Relaxed surfaces of U3Zr4P8 (R-3m)

Miller indices refer to the conventional cell with roughly a = 7.6 Å, c = 18.7 Å. A slab's termination, or an adsorbate's site, needn't be the most stable one. Unless it was free, the lattice is the bulk crystal's, which may come from another functional.

A (01-12) slab (16 P, 6 U and 8 Zr atoms, net moment 14.2 μB), relaxed in r2SCAN with the first 15 atoms held:
30
Lattice="7.5645 0 0 0 7.7848 0 0 0 23.6644" pbc="T T F"
P 0 0.25 10.449
P 3.782 0.241 10.416
U 1.891 2.272 10.474
U 5.673 2.272 10.474
P 0 4.303 10.531
P 3.782 4.294 10.499
Zr 1.891 6.164 10.474
Zr 5.673 6.164 10.474
P 1.872 6.215 13.133
P 5.692 6.215 13.133
U 3.782 0.434 13.185
P 1.872 2.438 13.238
P 5.692 2.438 13.238
Zr 0 4.327 13.185
Zr 3.782 4.327 13.185
P 1.872 2.048 7.683
P 5.692 2.048 7.683
P 1.874 6.162 7.746
P 5.69 6.162 7.746
U 0 4.136 7.813
Zr 0 0.22 7.911
Zr 3.782 0.181 7.901
Zr 1.857 2.483 15.741
Zr 5.707 2.483 15.741
U 1.869 6.396 15.827
U 5.696 6.396 15.827
P 3.782 0.657 16.039
P 0 4.33 15.955
P 3.782 4.327 15.966
P 0 0.667 16.271
